Relaxed structures: bilayer PdSeS

The layers stand free in vacuum.

One layer alone (2 Pd, 2 S and 2 Se atoms), relaxed in r2SCAN+rVV10:
6
Lattice="5.5793 0 0 0 5.7098 0 0 0 19.44" pbc="T T F"
Se 3.455 0.655 10.901
S 5.045 3.522 10.987
Pd 2.886 2.898 11.637
Pd 0.096 5.667 11.623
S 2.255 5.043 12.273
Se 0.665 2.2 12.359
